Relaxed structures from a DFT study of an ordered alloy with In on 1 of 8 Al sites in AlN (P63mc); wurtzite structure, neutral Al7InN8 cell of symmetry P3m1, in shear on (10-10) along [-12-10]

They can include metastable forms, forms that only their symmetry keeps from distorting, and reference structures, such as a clean host or a free molecule. Many lattices were held, and may come from another functional.

The crystal with its guest (Al7InN8), relaxed in r2SCAN with the lattice free:
{"group": "P3m1", "cell": {"a": 6.317, "c": 5.077}, "sites": [["Al", "1b", "1/3", "2/3", 0.5046], ["Al", "3d", 0.3405, 0.1703, 0.4997], ["Al", "3d", 0.5005, 0.0009, 0.0032], ["In", "1a", 0, 0, 0.0003], ["N", "1a", 0, 0, 0.5775], ["N", "1b", "1/3", "2/3", 0.1238], ["N", "3d", 0.0013, 0.5006, 0.6261], ["N", "3d", 0.3618, 0.1809, 0.1303]]}

The crystal with its guest (7 Al, 1 In and 8 N atoms), relaxed in r2SCAN with its shear strain held at 1.4% and its other strains free:
16
Lattice="-0.0016 5.0773 0 -3.0813 0 5.4713 3.2345 0 5.4713" pbc="T T T"
Al -0.01 2.54 1.842
N -0.114 4.416 1.899
N 0.061 1.898 3.649
Al 0.044 5.061 3.642
N -1.528 4.416 4.404
Al -1.519 2.54 4.52
Al 1.638 2.515 4.56
N 1.63 4.449 4.56
N 1.675 1.898 6.376
N -1.481 2.145 6.383
In -1.48 5.076 6.383
Al 1.671 5.061 6.388
Al 0.135 2.54 7.316
N 0.232 4.415 7.376
N 0.126 1.899 9.123
Al 0.129 5.062 9.119

The crystal with its guest (7 Al, 1 In and 8 N atoms), relaxed in r2SCAN with its shear strain held at 3.5% and its other strains free:
16
Lattice="-0.003 5.0759 0 -2.9633 0.0007 5.4768 3.3462 0.0007 5.4768" pbc="T T T"
Al 0.028 2.54 1.842
N -0.081 4.417 1.899
N 0.144 1.898 3.649
Al 0.118 5.059 3.642
N -1.45 4.415 4.411
Al -1.428 2.54 4.524
Al 1.725 2.515 4.565
N 1.707 4.449 4.568
N 1.817 1.899 6.381
N -1.332 2.146 6.387
In -1.33 5.074 6.387
Al 1.808 5.06 6.395
Al 0.287 2.54 7.326
N 0.378 4.414 7.39
N 0.323 1.9 9.133
Al 0.318 5.062 9.132

The crystal with its guest (7 Al, 1 In and 8 N atoms), relaxed in r2SCAN with its shear strain held at 7% and its other strains free:
16
Lattice="-0.0057 5.0713 0 -2.7614 0.0023 5.4938 3.5272 0.0023 5.4938" pbc="T T T"
Al 0.09 2.538 1.846
N -0.027 4.415 1.904
Al 0.242 5.054 3.645
N 0.283 1.897 3.651
N -1.317 4.413 4.43
Al -1.274 2.538 4.539
Al 1.868 2.513 4.582
N 1.832 4.446 4.591
N 2.052 1.899 6.396
N -1.082 2.146 6.398
In -1.078 5.069 6.399
Al 2.033 5.057 6.416
Al 0.539 2.539 7.354
N 0.62 4.412 7.425
N 0.652 1.902 9.158
Al 0.632 5.062 9.165

The crystal with its guest (7 Al, 1 In and 8 N atoms), relaxed in r2SCAN with its shear strain held at 10.5% and its other strains free:
16
Lattice="-0.0082 5.0637 0 -2.5538 0.004 5.5187 3.7026 0.004 5.5187" pbc="T T T"
Al 0.153 2.534 1.853
N 0.028 4.411 1.916
N 0.422 1.896 3.655
Al 0.365 5.046 3.652
N -1.181 4.41 4.46
Al -1.117 2.536 4.561
Al 2.008 2.511 4.609
N 1.953 4.443 4.627
N 2.285 1.898 6.418
N -0.828 2.147 6.414
Al 2.257 5.049 6.448
In -0.823 5.061 6.417
Al 0.792 2.536 7.393
N 0.86 4.407 7.474
N 0.982 1.904 9.194
Al 0.945 5.058 9.21

The crystal with its guest (7 Al, 1 In and 8 N atoms), relaxed in r2SCAN with its shear strain held at 14% and its other strains free:
16
Lattice="-0.0106 5.0524 0 -2.3406 0.0064 5.5513 3.8724 0.0064 5.5513" pbc="T T T"
Al 0.217 2.528 1.864
N 0.085 4.405 1.934
N 0.561 1.893 3.659
Al 0.489 5.034 3.663
N -1.042 4.403 4.5
Al -0.958 2.53 4.589
Al 2.143 2.506 4.643
N 2.071 4.436 4.675
N 2.516 1.898 6.447
N -0.57 2.148 6.434
In -0.566 5.048 6.438
Al 2.478 5.039 6.489
Al 1.044 2.532 7.443
N 1.099 4.402 7.537
N 1.31 1.906 9.239
Al 1.258 5.052 9.267

The crystal with its guest (7 Al, 1 In and 8 N atoms), relaxed in r2SCAN with its shear strain held at 17.5% and its other strains free:
16
Lattice="-0.0118 5.0375 0 -2.1235 0.0082 5.5865 4.0382 0.0082 5.5865" pbc="T T T"
Al 0.283 2.519 1.875
N 0.146 4.395 1.955
N 0.701 1.889 3.663
Al 0.613 5.019 3.674
N -0.902 4.394 4.543
Al -0.798 2.522 4.619
Al 2.275 2.499 4.683
N 2.187 4.428 4.73
N 2.748 1.895 6.478
N -0.307 2.147 6.453
In -0.303 5.028 6.458
Al 2.702 5.024 6.534
Al 1.296 2.525 7.498
N 1.339 4.393 7.606
N 1.638 1.905 9.288
Al 1.571 5.04 9.328

The crystal with its guest (7 Al, 1 In and 8 N atoms), relaxed in r2SCAN with its shear strain held at 21% and its other strains free:
16
Lattice="-0.0109 5.0186 0 -1.9033 0.0081 5.6208 4.2009 0.0081 5.6208" pbc="T T T"
Al 0.354 2.508 1.885
N 0.213 4.382 1.973
N 0.838 1.885 3.663
Al 0.738 4.998 3.68
Al -0.641 2.51 4.648
N -0.759 4.381 4.587
Al 2.4 2.488 4.728
N 2.299 4.416 4.788
N 2.982 1.89 6.509
N -0.038 2.143 6.465
In -0.032 5 6.47
Al 2.93 5.002 6.58
Al 1.55 2.513 7.556
N 1.581 4.379 7.676
N 1.961 1.901 9.336
Al 1.884 5.022 9.389

The crystal with its guest (7 Al, 1 In and 8 N atoms), relaxed in r2SCAN with its shear strain held at 24.5% and its other strains free:
16
Lattice="-0.0096 4.9961 0 -1.6781 0.006 5.6545 4.3586 0.006 5.6545" pbc="T T T"
Al 0.435 2.493 1.892
N 0.294 4.364 1.985
N 0.97 1.876 3.656
Al 0.857 4.97 3.676
N -0.621 4.363 4.627
Al -0.489 2.492 4.675
Al 2.506 2.469 4.786
N 2.399 4.402 4.854
N 3.221 1.882 6.544
N 0.247 2.137 6.466
In 0.256 4.962 6.466
Al 3.167 4.973 6.63
Al 1.809 2.496 7.625
N 1.828 4.361 7.75
N 2.272 1.894 9.392
Al 2.187 4.998 9.451

The crystal with its guest (7 Al, 1 In and 8 N atoms), relaxed in r2SCAN with its shear strain held at 28% and its other strains free:
16
Lattice="0.0025 4.975 0 -1.4496 -0.0022 5.6774 4.5131 -0.0022 5.6774" pbc="T T T"
Al 0.559 2.476 1.869
N 0.424 4.338 1.973
N 1.068 1.865 3.622
Al 0.963 4.944 3.652
Al -0.374 2.474 4.675
N -0.491 4.346 4.657
Al 2.543 2.435 4.875
N 2.478 4.388 4.918
N 0.599 2.13 6.419
In 0.597 4.913 6.432
N 3.494 1.866 6.585
Al 3.447 4.938 6.676
Al 2.101 2.475 7.702
N 2.114 4.336 7.817
N 2.535 1.878 9.459
Al 2.477 4.969 9.51

The crystal with its guest (7 Al, 1 In and 8 N atoms), relaxed in r2SCAN with its shear strain held at 22.33% and its other strains free:
16
Lattice="-0.0107 5.0102 0 -1.8182 0.0079 5.6339 4.2613 0.0079 5.6339" pbc="T T T"
Al 0.383 2.503 1.888
N 0.242 4.376 1.978
N 0.89 1.882 3.661
Al 0.784 4.988 3.68
N -0.706 4.374 4.602
Al -0.582 2.504 4.659
Al 2.442 2.481 4.748
N 2.338 4.411 4.813
N 3.071 1.888 6.521
N 0.068 2.141 6.467
In 0.076 4.987 6.47
Al 3.018 4.992 6.599
Al 1.648 2.508 7.582
N 1.674 4.373 7.704
N 2.081 1.899 9.357
Al 2 5.014 9.413

The crystal with its guest (Al7InN8), relaxed in PBEsol with the lattice free:
{"group": "P3m1", "cell": {"a": 6.328, "c": 5.086}, "sites": [["Al", "1b", "1/3", "2/3", 0.5044], ["Al", "3d", 0.3404, 0.1702, 0.5002], ["Al", "3d", 0.5002, 0.0004, 0.003], ["In", "1a", 0, 0, 0], ["N", "1a", 0, 0, 0.5786], ["N", "1b", "1/3", "2/3", 0.1236], ["N", "3d", 0.0014, 0.5007, 0.6259], ["N", "3d", 0.3611, 0.1805, 0.13]]}

The crystal with its guest (7 Al, 1 In and 8 N atoms), relaxed in PBEsol with its shear strain held at 1.4% and its other strains free:
16
Lattice="-0.0007 5.0859 0 -3.0868 0.0001 5.4816 3.2402 0.0001 5.4816" pbc="T T T"
Al -0.009 2.542 1.845
N -0.111 4.425 1.901
N 0.063 1.903 3.657
Al 0.048 5.07 3.651
N -1.53 4.424 4.416
Al -1.522 2.542 4.529
Al 1.641 2.521 4.568
N 1.634 4.457 4.569
In -1.482 0 6.395
N 1.678 1.903 6.387
N -1.483 2.143 6.395
Al 1.674 5.071 6.398
Al 0.135 2.542 7.33
N 0.23 4.424 7.388
N 0.126 1.903 9.141
Al 0.129 5.071 9.137

The crystal with its guest (7 Al, 1 In and 8 N atoms), relaxed in PBEsol with its shear strain held at 3.5% and its other strains free:
16
Lattice="-0.0031 5.0845 0 -2.9686 0.0007 5.4867 3.3522 0.0007 5.4867" pbc="T T T"
Al 0.028 2.542 1.845
N -0.08 4.425 1.901
Al 0.121 5.068 3.65
N 0.146 1.902 3.656
N -1.452 4.424 4.422
Al -1.431 2.542 4.533
Al 1.728 2.52 4.573
N 1.71 4.457 4.576
In -1.331 0 6.399
N 1.821 1.903 6.392
N -1.334 2.144 6.398
Al 1.811 5.07 6.404
Al 0.286 2.542 7.339
N 0.374 4.423 7.401
N 0.324 1.904 9.149
Al 0.317 5.072 9.149

The crystal with its guest (7 Al, 1 In and 8 N atoms), relaxed in PBEsol with its shear strain held at 7% and its other strains free:
16
Lattice="-0.0069 5.0798 0 -2.7659 0.0021 5.5041 3.5332 0.0021 5.5041" pbc="T T T"
Al 0.09 2.539 1.849
N -0.028 4.423 1.907
N 0.286 1.901 3.657
Al 0.244 5.063 3.653
N -1.32 4.422 4.443
Al -1.277 2.54 4.549
Al 1.87 2.519 4.591
N 1.833 4.455 4.6
N 2.057 1.903 6.407
N -1.083 2.144 6.41
In -1.083 5.08 6.412
Al 2.035 5.066 6.425
Al 0.539 2.54 7.367
N 0.615 4.42 7.436
N 0.655 1.906 9.175
Al 0.631 5.071 9.182

The crystal with its guest (7 Al, 1 In and 8 N atoms), relaxed in PBEsol with its shear strain held at 10.5% and its other strains free:
16
Lattice="-0.0107 5.0719 0 -2.5572 0.0039 5.53 3.7081 0.0039 5.53" pbc="T T T"
Al 0.152 2.535 1.857
N 0.025 4.419 1.921
N 0.426 1.899 3.661
Al 0.367 5.054 3.662
N -1.185 4.418 4.475
Al -1.119 2.537 4.572
Al 2.008 2.515 4.618
N 1.952 4.45 4.637
N 2.29 1.902 6.429
N -0.827 2.145 6.426
In -0.83 5.071 6.431
Al 2.257 5.058 6.457
Al 0.791 2.538 7.407
N 0.853 4.416 7.486
N 0.985 1.908 9.212
Al 0.944 5.067 9.229

The crystal with its guest (7 Al, 1 In and 8 N atoms), relaxed in PBEsol with its shear strain held at 14% and its other strains free:
16
Lattice="-0.0119 5.06 0 -2.3426 0.0079 5.5631 3.8772 0.0079 5.5631" pbc="T T T"
Al 0.216 2.53 1.868
N 0.081 4.413 1.941
N 0.567 1.898 3.666
Al 0.494 5.043 3.674
N -1.044 4.412 4.517
Al -0.959 2.532 4.6
Al 2.145 2.512 4.653
N 2.071 4.445 4.685
N -0.568 2.148 6.446
N 2.523 1.904 6.457
Al 2.479 5.049 6.497
In -0.572 5.06 6.455
Al 1.043 2.535 7.457
N 1.093 4.412 7.55
N 1.316 1.912 9.257
Al 1.26 5.063 9.286

The crystal with its guest (7 Al, 1 In and 8 N atoms), relaxed in PBEsol with its shear strain held at 17.5% and its other strains free:
16
Lattice="-0.0131 5.044 0 -2.1247 0.0105 5.598 4.0429 0.0105 5.598" pbc="T T T"
Al 0.281 2.521 1.88
N 0.139 4.403 1.964
N 0.708 1.895 3.669
Al 0.619 5.026 3.686
Al -0.799 2.523 4.631
N -0.902 4.402 4.562
Al 2.276 2.505 4.692
N 2.188 4.437 4.739
N 2.756 1.902 6.486
N -0.304 2.148 6.464
In -0.311 5.041 6.476
Al 2.703 5.033 6.541
Al 1.295 2.528 7.511
N 1.332 4.403 7.618
N 1.645 1.914 9.303
Al 1.576 5.051 9.346

The crystal with its guest (7 Al, 1 In and 8 N atoms), relaxed in PBEsol with its shear strain held at 24.5% and its other strains free:
16
Lattice="-0.0087 4.9993 0 -1.677 0.0095 5.6654 4.3625 0.0095 5.6654" pbc="T T T"
Al 0.431 2.492 1.898
N 0.286 4.37 1.997
N 0.98 1.882 3.661
Al 0.87 4.973 3.69
Al -0.49 2.492 4.69
N -0.617 4.37 4.65
Al 2.505 2.473 4.795
N 2.403 4.41 4.862
N 3.231 1.89 6.547
N 0.256 2.14 6.476
In 0.249 4.976 6.488
Al 3.17 4.977 6.628
Al 1.808 2.498 7.636
N 1.823 4.37 7.76
N 2.284 1.904 9.404
Al 2.2 5.007 9.465

The crystal with its guest (7 Al, 1 In and 8 N atoms), relaxed in PBEsol with its shear strain held at 21% and its other strains free:
16
Lattice="-0.0144 5.0239 0 -1.9023 0.0103 5.6332 4.2041 0.0103 5.6332" pbc="T T T"
Al 0.35 2.508 1.892
N 0.203 4.388 1.984
N 0.847 1.889 3.669
Al 0.744 5.002 3.693
N -0.761 4.388 4.608
Al -0.641 2.51 4.662
Al 2.398 2.491 4.739
N 2.297 4.424 4.799
N 2.989 1.896 6.516
N -0.033 2.145 6.476
In -0.042 5.013 6.489
Al 2.929 5.008 6.586
Al 1.548 2.515 7.571
N 1.571 4.388 7.689
N 1.969 1.91 9.353
Al 1.887 5.032 9.406

The crystal with its guest (Al7InN8), relaxed in RPBE with the lattice free:
{"group": "P3m1", "cell": {"a": 6.402, "c": 5.151}, "sites": [["Al", "1b", "1/3", "2/3", 0.5047], ["Al", "3d", 0.3405, 0.1703, 0.4997], ["Al", "3d", 0.5005, 0.0009, 0.0031], ["In", "1a", 0, 0, 0], ["N", "1a", 0, 0, 0.5773], ["N", "1b", "1/3", "2/3", 0.1239], ["N", "3d", 0.0013, 0.5006, 0.6262], ["N", "3d", 0.362, 0.181, 0.1305]]}

The crystal with its guest (7 Al, 1 In and 8 N atoms), relaxed in RPBE with its shear strain held at 1.4% and its other strains free:
16
Lattice="-0.0004 5.1505 0 -3.1227 0.0001 5.5453 3.278 0.0001 5.5453" pbc="T T T"
Al -0.009 2.577 1.867
N -0.116 4.479 1.926
N 0.063 1.925 3.699
Al 0.046 5.134 3.692
N -1.548 4.478 4.462
Al -1.539 2.577 4.581
Al 1.661 2.551 4.621
N 1.654 4.512 4.622
In -1.499 0 6.469
N 1.697 1.926 6.462
N -1.501 2.177 6.469
Al 1.694 5.135 6.475
Al 0.138 2.577 7.415
N 0.237 4.478 7.476
N 0.128 1.926 9.247
Al 0.132 5.135 9.242

The crystal with its guest (7 Al, 1 In and 8 N atoms), relaxed in RPBE with its shear strain held at 3.5% and its other strains free:
16
Lattice="-0.0023 5.1493 0 -3.0034 0.0005 5.5502 3.3915 0.0005 5.5502" pbc="T T T"
Al 0.029 2.577 1.867
N -0.084 4.479 1.925
N 0.147 1.925 3.698
Al 0.12 5.133 3.691
N -1.469 4.478 4.468
Al -1.446 2.577 4.585
Al 1.75 2.551 4.626
N 1.731 4.512 4.629
N 1.842 1.926 6.466
N -1.35 2.177 6.472
In -1.349 5.149 6.473
Al 1.832 5.134 6.481
Al 0.292 2.577 7.424
N 0.384 4.477 7.489
N 0.328 1.927 9.255
Al 0.323 5.136 9.254

The crystal with its guest (7 Al, 1 In and 8 N atoms), relaxed in RPBE with its shear strain held at 7% and its other strains free:
16
Lattice="-0.0055 5.145 0 -2.7989 0.0015 5.5673 3.5751 0.0015 5.5673" pbc="T T T"
Al 0.093 2.575 1.871
N -0.03 4.477 1.931
N 0.288 1.923 3.7
Al 0.244 5.127 3.694
N -1.334 4.475 4.489
Al -1.289 2.574 4.6
Al 1.895 2.551 4.643
N 1.858 4.51 4.652
N 2.08 1.925 6.481
N -1.097 2.178 6.484
In -1.096 5.145 6.486
Al 2.059 5.13 6.502
Al 0.548 2.575 7.451
N 0.628 4.474 7.524
N 0.662 1.928 9.281
Al 0.641 5.134 9.287

The crystal with its guest (7 Al, 1 In and 8 N atoms), relaxed in RPBE with its shear strain held at 10.5% and its other strains free:
16
Lattice="-0.0071 5.1384 0 -2.5887 0.0039 5.5925 3.753 0.0039 5.5925" pbc="T T T"
Al 0.158 2.572 1.878
N 0.025 4.474 1.944
N 0.43 1.922 3.704
Al 0.37 5.122 3.702
N -1.196 4.473 4.519
Al -1.129 2.574 4.622
Al 2.039 2.549 4.669
N 1.982 4.507 4.688
N 2.316 1.925 6.503
N -0.839 2.179 6.5
In -0.839 5.138 6.505
Al 2.285 5.125 6.533
Al 0.805 2.574 7.49
N 0.873 4.471 7.574
N 0.997 1.93 9.317
Al 0.958 5.133 9.332

The crystal with its guest (7 Al, 1 In and 8 N atoms), relaxed in RPBE with its shear strain held at 14% and its other strains free:
16
Lattice="-0.0099 5.1274 0 -2.3738 0.0048 5.6238 3.9262 0.0048 5.6238" pbc="T T T"
Al 0.222 2.567 1.888
N 0.081 4.468 1.963
N 0.57 1.919 3.708
Al 0.494 5.11 3.714
Al -0.967 2.567 4.649
N -1.056 4.465 4.558
Al 2.178 2.543 4.702
N 2.103 4.498 4.733
N 2.552 1.922 6.53
N -0.578 2.178 6.519
In -0.581 5.125 6.527
Al 2.51 5.113 6.572
Al 1.061 2.569 7.537
N 1.114 4.464 7.633
N 1.331 1.93 9.359
Al 1.275 5.124 9.387

The crystal with its guest (7 Al, 1 In and 8 N atoms), relaxed in RPBE with its shear strain held at 17.5% and its other strains free:
16
Lattice="-0.0103 5.1153 0 -2.1537 0.0084 5.6583 4.0942 0.0084 5.6583" pbc="T T T"
Al 0.289 2.562 1.9
N 0.14 4.461 1.983
N 0.713 1.916 3.711
Al 0.62 5.098 3.725
N -0.912 4.458 4.602
Al 2.314 2.54 4.74
Al -0.804 2.561 4.678
N 2.222 4.493 4.785
N -0.313 2.18 6.538
In -0.317 5.111 6.548
N 2.787 1.923 6.56
Al 2.735 5.104 6.615
Al 1.318 2.567 7.592
N 1.359 4.459 7.701
N 1.663 1.932 9.406
Al 1.595 5.119 9.448

The crystal with its guest (7 Al, 1 In and 8 N atoms), relaxed in RPBE with its shear strain held at 21% and its other strains free:
16
Lattice="-0.0087 5.0966 0 -1.9312 0.0089 5.6937 4.2598 0.0089 5.6937" pbc="T T T"
Al 0.36 2.55 1.911
N 0.207 4.447 2.004
N 0.853 1.911 3.713
Al 0.748 5.077 3.733
N -0.766 4.446 4.649
Al -0.643 2.551 4.708
Al 2.443 2.53 4.783
N 2.34 4.481 4.843
N 3.024 1.918 6.591
N -0.043 2.176 6.551
In -0.044 5.086 6.566
Al 2.967 5.083 6.663
Al 1.575 2.555 7.648
N 1.605 4.445 7.772
N 1.993 1.93 9.454
Al 1.915 5.102 9.509

The crystal with its guest (7 Al, 1 In and 8 N atoms), relaxed in RPBE with its shear strain held at 24.5% and its other strains free:
16
Lattice="-0.006 5.0768 0 -1.7047 0.0051 5.7244 4.4214 0.0051 5.7244" pbc="T T T"
Al 0.439 2.536 1.915
N 0.29 4.431 2.016
N 0.984 1.903 3.703
Al 0.871 5.053 3.729
Al -0.491 2.535 4.733
N -0.625 4.429 4.687
Al 2.553 2.512 4.836
N 2.445 4.466 4.904
N 3.266 1.907 6.621
N 0.245 2.17 6.553
In 0.247 5.052 6.562
Al 3.209 5.054 6.708
Al 1.839 2.537 7.713
N 1.858 4.426 7.842
N 2.311 1.919 9.504
Al 2.226 5.077 9.566

The crystal with its guest (7 Al, 1 In and 8 N atoms), relaxed in RPBE with its shear strain held at 28% and its other strains free:
16
Lattice="0.004 5.0572 0 -1.4723 -0.0004 5.7517 4.5771 -0.0004 5.7517" pbc="T T T"
Al 0.563 2.521 1.898
N 0.421 4.408 2.008
N 1.087 1.893 3.674
Al 0.977 5.029 3.708
Al -0.37 2.519 4.737
N -0.497 4.414 4.717
Al 2.6 2.485 4.924
N 2.525 4.455 4.976
N 0.592 2.164 6.513
In 0.589 5.007 6.528
N 3.539 1.895 6.667
Al 3.49 5.025 6.764
Al 2.131 2.521 7.793
N 2.142 4.406 7.915
N 2.579 1.908 9.575
Al 2.516 5.055 9.63

The crystal with its guest (7 Al, 1 In and 8 N atoms), relaxed in RPBE with its shear strain held at 26.25% and its other strains free:
16
Lattice="-0.0033 5.0658 0 -1.5891 0.0025 5.7394 4.4999 0.0025 5.7394" pbc="T T T"
Al 0.492 2.528 1.912
N 0.346 4.42 2.015
N 1.043 1.898 3.693
Al 0.926 5.04 3.72
Al -0.424 2.526 4.739
N -0.558 4.42 4.703
Al 2.59 2.499 4.874
N 2.488 4.459 4.941
N 0.405 2.167 6.54
In 0.409 5.03 6.549
N 3.395 1.901 6.643
Al 3.34 5.038 6.736
Al 1.977 2.528 7.75
N 1.992 4.415 7.88
N 2.454 1.913 9.536
Al 2.373 5.064 9.599

The crystal with its guest (7 Al, 1 In and 8 N atoms), relaxed in RPBE with its shear strain held at 25.38% and its other strains free:
16
Lattice="-0.0053 5.0711 0 -1.6459 0.0061 5.7342 4.4602 0.0061 5.7342" pbc="T T T"
Al 0.464 2.533 1.917
N 0.314 4.427 2.019
N 1.016 1.901 3.701
Al 0.9 5.047 3.728
Al -0.453 2.532 4.739
N -0.59 4.425 4.698
Al 2.577 2.508 4.854
N 2.469 4.464 4.925
N 3.329 1.908 6.633
N 0.321 2.169 6.551
In 0.324 5.043 6.559
Al 3.271 5.05 6.724
Al 1.906 2.536 7.732
N 1.923 4.424 7.863
N 2.386 1.92 9.52
Al 2.301 5.074 9.585

The crystal with its guest (7 Al, 1 In and 8 N atoms), relaxed in RPBE with its shear strain held at 22.8% and its other strains free:
16
Lattice="-0.0094 5.087 0 -1.8143 0.0075 5.7115 4.3425 0.0075 5.7115" pbc="T T T"
Al 0.399 2.544 1.915
N 0.246 4.439 2.012
N 0.922 1.907 3.709
Al 0.81 5.066 3.733
Al -0.563 2.544 4.723
N -0.695 4.438 4.669
Al 2.501 2.521 4.811
N 2.393 4.474 4.876
N 3.146 1.913 6.608
N 0.103 2.174 6.555
In 0.101 5.07 6.566
Al 3.087 5.07 6.688
Al 1.709 2.547 7.683
N 1.732 4.436 7.81
N 2.157 1.925 9.482
Al 2.072 5.091 9.541
